Relaxed point defects in La2ZrTe4Se (Pnma)

Each is one defect in a periodic cell, named by the atoms that it adds and removes. Nearby atoms may have rearranged, and its site needn't be the most stable one. Unless it was free, the lattice is the bulk crystal's, which may come from another functional.

Zr in place of one Te atom (La16Se8Te31Zr9, charge +6), loosely relaxed in r2SCAN+rVV10:
64
Lattice="0 9.111 -8.1512 0 9.111 8.1512 12.6097 0 0" pbc="T T T"
La 1.824 8.982 -7.594
Zr 5.78 10.597 -6.78
Se 5.833 8.211 -5.654
Te 11.734 9.431 -5.531
Te 2.645 11.264 -5.278
Te 2.695 6.784 -5.232
Zr 12.47 6.747 -4.705
La 8.572 9.077 -4.489
Se 6.282 11.291 -4.164
La 4.256 13.636 -3.492
La 4.016 4.374 -3.396
Zr 0.159 11.32 -3.369
La 4.142 9.128 -3.319
Te 10.111 6.728 -2.879
Te 9.928 11.407 -2.791
Te 0.88 13.972 -2.557
Te 0.823 4.834 -2.5
Te 0.831 8.66 -2.513
Te 6.895 5.456 -1.976
Te 7.143 13.872 -1.613
Te 7.048 8.965 -1.515
Zr 7.021 2.78 -1.32
Te 3.776 6.803 -1.07
Te 3.654 11.436 -1.148
Te 3.738 15.886 -1.068
Te 3.932 2.073 -0.924
Se 0.076 2.181 -0.486
La 10.783 4.545 -0.47
La 10.654 9.088 -0.517
Se 0.079 11.343 -0.481
La 10.62 13.587 -0.497
Zr 6.402 11.471 -0.301
Zr 6.211 15.736 0.361
La 2.03 4.51 0.589
Se 12.583 6.788 0.577
Zr 6.179 7.048 0.634
La 1.982 9.066 0.61
La 1.968 13.612 0.624
Se 12.509 15.827 0.587
Te 8.703 2.168 1.111
Te 8.988 6.802 1.138
Te 5.712 4.296 1.189
Te 8.839 11.289 1.189
Te 8.958 15.843 1.306
Te 5.348 9.53 1.644
Te 5.442 13.448 1.801
Te 11.757 4.058 2.595
Te 11.72 13.18 2.644
Te 11.668 9.416 2.65
Te 2.703 6.751 2.869
Te 2.401 11.266 3.102
La 8.356 4.544 3.448
Zr 12.447 6.74 3.427
La 8.343 9.009 3.528
La 8.469 13.528 3.466
Se 6.231 6.778 3.576
Se 6.311 11.35 4.366
La 4.25 9.007 4.702
Zr 0.048 11.281 4.82
Te 10.068 6.775 5.222
Te 9.726 11.355 5.482
Te 0.795 8.629 5.626
Te 6.939 8.932 6.979
La 10.585 8.969 7.659

Zr in place of one Te atom (La16Se8Te31Zr9, charge -2), relaxed in r2SCAN+rVV10:
64
Lattice="0 9.111 -8.1512 0 9.111 8.1512 12.6097 0 0" pbc="T T T"
La 2.058 9.135 -7.602
Te 5.546 9.449 -6.647
Te 11.81 9.527 -5.499
Te 2.548 11.386 -5.263
Te 2.765 7.003 -5.204
Se 6.29 6.56 -4.786
Zr 12.543 6.858 -4.751
La 8.304 9.049 -4.65
Se 6.43 11.388 -3.694
La 4.305 4.503 -3.636
La 4.234 9.319 -3.327
Zr 0.372 11.39 -3.324
La 4.233 13.457 -3.329
Te 10.215 6.875 -2.932
Te 10.034 11.388 -2.83
Te 0.839 4.93 -2.542
Te 0.964 8.752 -2.406
Te 0.962 14.031 -2.404
Te 7.17 4.948 -1.553
Te 7.154 8.664 -1.638
Te 7.156 14.111 -1.638
Te 3.678 2.276 -1.272
Te 3.82 6.67 -1.191
Te 3.818 16.104 -1.192
Zr 6.423 11.387 -0.95
Zr 6.498 2.279 -0.75
Zr 3.244 11.389 -0.801
La 10.672 9.188 -0.551
La 10.67 13.591 -0.554
Se 0.078 2.278 -0.485
La 10.611 4.545 -0.471
Se 0.389 11.39 -0.404
La 2.061 4.528 0.551
Se 12.485 6.717 0.56
Zr 6.137 6.922 0.595
Zr 6.136 15.858 0.592
Se 12.483 16.06 0.559
La 1.856 8.858 0.816
La 1.856 13.92 0.817
Te 4.96 9.607 1.035
Te 4.961 13.172 1.031
Te 8.798 2.276 1.136
Te 8.674 11.391 1.079
Te 8.99 6.886 1.166
Te 8.989 15.894 1.164
Te 5.548 4.221 1.505
Te 11.685 9.475 2.605
Te 11.683 13.301 2.604
Te 11.812 4.139 2.65
Te 2.765 6.662 2.945
Te 2.358 11.388 3.028
Zr 12.545 6.809 3.4
Se 6.291 7.105 3.368
La 8.305 4.617 3.5
La 8.489 9.115 3.55
La 8.49 13.664 3.552
Se 6.39 11.389 4.382
La 4.305 9.162 4.514
Zr 0.088 11.388 4.83
Te 10.215 6.794 5.217
Te 9.879 11.388 5.419
Te 0.843 8.736 5.607
Te 7.17 8.722 6.597
La 10.613 9.122 7.679

Zr in place of one Te atom (La16Se8Te31Zr9, charge -4), relaxed in r2SCAN+rVV10:
64
Lattice="0 9.111 -8.1512 0 9.111 8.1512 12.6097 0 0" pbc="T T T"
La 2.023 9.098 -7.535
Te 5.523 9.461 -6.678
Te 11.723 9.462 -5.59
Te 2.768 6.859 -5.287
Te 2.514 11.391 -5.021
Zr 12.561 6.822 -4.795
Se 6.325 6.724 -4.652
La 8.314 9.095 -4.594
Se 6.29 11.389 -3.638
La 4.31 4.516 -3.541
La 4.451 9.033 -3.545
La 4.451 13.747 -3.546
Zr 12.524 11.389 -3.429
Te 10.2 6.888 -2.952
Te 9.765 11.386 -2.711
Te 0.858 4.939 -2.53
Te 0.94 8.813 -2.522
Te 0.942 13.965 -2.526
Zr 2.535 11.389 -2.007
Te 7.21 4.958 -1.531
Te 7.06 8.834 -1.492
Te 7.059 13.942 -1.492
Te 3.645 2.278 -1.182
Te 3.829 6.733 -1.111
Te 3.83 16.049 -1.112
Zr 5.448 11.388 -0.906
Zr 6.492 2.276 -0.733
Se 0.064 2.277 -0.477
La 10.624 4.569 -0.535
La 10.654 9.181 -0.498
Se 0.224 11.39 -0.487
La 10.654 13.596 -0.498
Se 12.601 6.846 0.548
Se 12.601 15.932 0.548
La 2.024 4.57 0.615
La 2.136 9.088 0.568
La 2.137 13.691 0.567
Zr 6.185 6.895 0.666
Zr 6.184 15.881 0.666
Te 8.809 2.276 1.124
Te 8.733 11.389 1.116
Te 9.029 6.851 1.213
Te 9.026 15.928 1.212
Te 5.295 9.535 1.429
Te 5.296 13.241 1.43
Te 5.525 4.203 1.472
Te 11.725 4.201 2.561
Te 11.729 9.492 2.625
Te 11.728 13.286 2.627
Te 2.767 6.81 2.862
Te 2.426 11.39 3.045
Zr 12.559 6.844 3.355
Se 6.325 6.942 3.498
La 8.407 9.136 3.498
La 8.407 13.642 3.498
La 8.315 4.57 3.556
La 4.31 9.152 4.609
Se 6.365 11.389 4.554
Zr 0.09 11.389 4.841
Te 10.2 6.778 5.198
Te 9.866 11.388 5.398
Te 0.859 8.728 5.618
Te 7.209 8.707 6.619
La 10.624 9.097 7.616

Zr in place of one Te atom (La16Se8Te31Zr9, charge +3, atomic moments summing to 0.5 μB), loosely relaxed in r2SCAN+rVV10:
64
Lattice="0 9.111 -8.1512 0 9.111 8.1512 12.6097 0 0" pbc="T T T"
La 1.914 8.986 -7.637
Zr 5.682 10.429 -6.744
Te 11.803 9.428 -5.561
Te 2.744 6.807 -5.27
Se 6.019 8.056 -5.35
Te 2.645 11.251 -5.276
Zr 12.516 6.742 -4.732
La 8.644 9.106 -4.517
Se 6.317 11.298 -4.069
La 4.309 13.628 -3.567
La 4.095 4.374 -3.435
Zr 0.169 11.321 -3.376
La 4.179 9.146 -3.34
Te 10.187 6.735 -2.912
Te 9.943 11.443 -2.784
Te 0.859 13.977 -2.566
Te 0.857 4.832 -2.517
Te 0.84 8.668 -2.525
Te 6.914 5.364 -1.934
Te 7.088 13.971 -1.562
Te 7.105 8.888 -1.512
Te 3.638 11.449 -1.177
Te 3.722 15.856 -1.151
Zr 6.832 2.658 -1.093
Te 3.76 6.814 -1.083
Te 3.877 2.101 -0.971
Se 0.073 2.196 -0.492
La 10.726 4.511 -0.487
La 10.635 9.089 -0.517
Se 0.079 11.341 -0.492
Zr 6.424 11.459 -0.462
La 10.615 13.62 -0.499
Zr 6.061 15.896 0.513
La 2.055 4.516 0.578
Se 12.57 6.782 0.561
Zr 6.154 6.96 0.622
La 1.992 9.068 0.585
La 1.994 13.628 0.606
Se 12.517 15.845 0.572
Te 8.686 2.184 1.155
Te 8.978 6.779 1.15
Te 8.818 11.335 1.154
Te 5.555 4.255 1.345
Te 8.924 15.826 1.253
Te 5.396 9.519 1.565
Te 5.444 13.392 1.718
Te 11.785 4.07 2.577
Te 11.672 9.426 2.617
Te 11.734 13.191 2.625
Te 2.684 6.794 2.869
Te 2.394 11.276 3.074
Zr 12.437 6.751 3.409
La 8.309 4.565 3.489
La 8.334 9.064 3.495
La 8.419 13.564 3.509
Se 6.253 6.853 3.59
Se 6.345 11.341 4.401
La 4.296 9.057 4.674
Zr 0.029 11.289 4.821
Te 10.06 6.799 5.214
Te 9.738 11.347 5.464
Te 0.754 8.641 5.62
Te 6.912 8.898 7.005
La 10.568 9.002 7.67

Zr in place of one Te atom (La16Se8Te31Zr9, charge +5, atomic moments summing to 0.7 μB), loosely relaxed in r2SCAN+rVV10:
64
Lattice="0 9.111 -8.1512 0 9.111 8.1512 12.6097 0 0" pbc="T T T"
La 1.821 8.975 -7.605
Zr 5.792 10.543 -6.792
Se 5.85 8.163 -5.629
Te 11.745 9.427 -5.535
Te 2.636 11.246 -5.275
Te 2.704 6.791 -5.238
Zr 12.483 6.743 -4.704
La 8.587 9.08 -4.492
Se 6.316 11.259 -4.173
La 4.291 13.633 -3.556
La 4.046 4.377 -3.408
Zr 0.164 11.318 -3.368
La 4.153 9.123 -3.317
Te 10.154 6.744 -2.889
Te 9.934 11.417 -2.793
Te 0.885 13.973 -2.561
Te 0.84 4.825 -2.498
Te 0.835 8.665 -2.511
Te 6.881 5.424 -1.994
Te 7.138 13.867 -1.62
Te 7.049 8.945 -1.521
Zr 6.909 2.741 -1.193
Te 3.656 11.452 -1.178
Te 3.751 6.808 -1.07
Te 3.745 15.888 -1.091
Te 3.902 2.067 -0.922
Se 0.076 2.185 -0.488
La 10.775 4.543 -0.479
La 10.647 9.094 -0.516
Se 0.083 11.343 -0.484
La 10.628 13.591 -0.498
Zr 6.402 11.464 -0.321
Zr 6.212 15.752 0.37
La 2.04 4.52 0.594
Se 12.579 6.792 0.58
Zr 6.155 7.014 0.619
La 1.984 9.073 0.605
La 1.983 13.62 0.615
Se 12.505 15.831 0.586
Te 8.712 2.196 1.132
Te 8.975 6.796 1.126
Te 8.838 11.314 1.181
Te 5.605 4.302 1.304
Te 8.964 15.829 1.303
Te 5.355 9.524 1.627
Te 5.44 13.436 1.772
Te 11.767 4.064 2.591
Te 11.666 9.416 2.641
Te 11.737 13.183 2.639
Te 2.699 6.775 2.875
Te 2.393 11.274 3.095
La 8.347 4.563 3.45
Zr 12.449 6.743 3.425
La 8.343 9.036 3.516
La 8.456 13.536 3.502
Se 6.249 6.829 3.594
Se 6.328 11.358 4.386
La 4.275 9.034 4.694
Zr 0.032 11.278 4.823
Te 10.072 6.781 5.22
Te 9.719 11.359 5.495
Te 0.782 8.634 5.627
Te 6.961 8.906 6.967
La 10.575 8.98 7.659

Zr in place of one Te atom (La16Se8Te31Zr9, charge -1, atomic moments summing to 0.6 μB), loosely relaxed in r2SCAN+rVV10:
64
Lattice="0 9.111 -8.1512 0 9.111 8.1512 12.6097 0 0" pbc="T T T"
La 2.06 9.144 -7.6
Te 5.524 9.452 -6.664
Te 11.8 9.529 -5.499
Te 2.755 6.99 -5.218
Te 2.562 11.388 -5.174
Se 6.274 6.602 -4.763
Zr 12.535 6.862 -4.743
La 8.338 9.057 -4.649
Se 6.445 11.388 -3.701
La 4.296 4.5 -3.631
La 4.353 9.209 -3.411
La 4.352 13.567 -3.412
Zr 0.296 11.39 -3.315
Te 10.218 6.87 -2.926
Te 10.004 11.389 -2.806
Te 0.843 4.931 -2.543
Te 0.982 8.764 -2.42
Te 0.977 14.018 -2.417
Te 7.164 4.946 -1.553
Te 7.178 8.671 -1.622
Te 7.179 14.108 -1.624
Te 3.664 2.278 -1.272
Te 3.817 6.68 -1.192
Te 3.815 16.095 -1.195
Zr 6.404 11.389 -0.957
Zr 6.487 2.278 -0.758
Zr 3.281 11.389 -0.804
Se 0.078 2.278 -0.476
La 10.602 4.54 -0.478
La 10.653 9.175 -0.533
La 10.651 13.604 -0.534
Se 0.371 11.39 -0.408
La 2.056 4.522 0.552
Se 12.481 6.707 0.559
Zr 6.133 6.913 0.599
Zr 6.13 15.863 0.597
Se 12.483 16.07 0.557
La 1.85 8.848 0.8
La 1.854 13.928 0.799
Te 8.788 2.276 1.128
Te 4.968 9.601 1.053
Te 8.667 11.39 1.081
Te 4.971 13.174 1.055
Te 8.984 6.879 1.177
Te 8.982 15.903 1.173
Te 5.523 4.214 1.485
Te 11.684 9.47 2.609
Te 11.688 13.307 2.605
Te 11.798 4.137 2.652
Te 2.754 6.675 2.933
Te 2.353 11.387 3.004
Zr 12.533 6.805 3.409
Se 6.274 7.062 3.39
La 8.337 4.609 3.5
La 8.474 9.106 3.556
La 8.477 13.672 3.555
Se 6.386 11.389 4.39
La 4.297 9.166 4.519
Zr 0.092 11.387 4.827
Te 10.214 6.798 5.225
Te 9.883 11.388 5.408
Te 0.847 8.735 5.607
Te 7.166 8.721 6.599
La 10.606 9.128 7.671

Zr in place of one Te atom (La16Se8Te31Zr9, charge -3, atomic moments summing to 0.6 μB), loosely relaxed in r2SCAN+rVV10:
64
Lattice="0 9.111 -8.1512 0 9.111 8.1512 12.6097 0 0" pbc="T T T"
La 2.044 9.094 -7.552
Te 5.52 9.473 -6.669
Te 11.731 9.472 -5.585
Te 2.729 6.827 -5.278
Te 2.512 11.392 -5.037
Zr 12.516 6.829 -4.775
Se 6.304 6.724 -4.645
La 8.306 9.091 -4.587
La 4.319 4.502 -3.551
Se 6.269 11.388 -3.633
La 4.429 9.017 -3.548
La 4.439 13.764 -3.547
Zr 12.539 11.391 -3.421
Te 10.183 6.883 -2.931
Te 9.781 11.385 -2.731
Te 0.845 4.946 -2.524
Te 0.936 8.799 -2.523
Te 0.935 13.983 -2.52
Zr 2.564 11.392 -2.009
Te 7.196 4.96 -1.531
Te 7.06 8.814 -1.503
Te 7.063 13.963 -1.502
Te 3.655 2.274 -1.195
Te 3.829 6.719 -1.122
Te 3.831 16.061 -1.123
Zr 5.539 11.389 -0.904
Zr 6.506 2.275 -0.727
Se 0.092 2.277 -0.475
La 10.621 4.567 -0.516
La 10.644 9.188 -0.49
Se 0.227 11.39 -0.491
La 10.645 13.589 -0.494
Se 12.592 6.843 0.549
Se 12.59 15.935 0.549
La 2.045 4.571 0.597
La 2.157 9.072 0.551
La 2.156 13.708 0.552
Zr 6.168 6.893 0.66
Zr 6.168 15.882 0.66
Te 8.804 2.276 1.136
Te 8.711 11.389 1.121
Te 9.013 6.841 1.215
Te 9.014 15.935 1.215
Te 5.324 9.553 1.425
Te 5.323 13.225 1.427
Te 5.523 4.189 1.483
Te 11.728 4.196 2.565
Te 11.738 9.5 2.617
Te 11.74 13.278 2.614
Te 2.729 6.835 2.873
Te 2.433 11.389 3.028
Zr 12.515 6.839 3.377
Se 6.306 6.943 3.505
La 8.411 9.132 3.502
La 8.413 13.647 3.503
La 8.308 4.576 3.567
Se 6.398 11.388 4.542
La 4.318 9.163 4.598
Zr 0.13 11.389 4.827
Te 10.182 6.787 5.217
Te 9.903 11.388 5.386
Te 0.844 8.721 5.628
Te 7.192 8.702 6.618
La 10.62 9.099 7.635
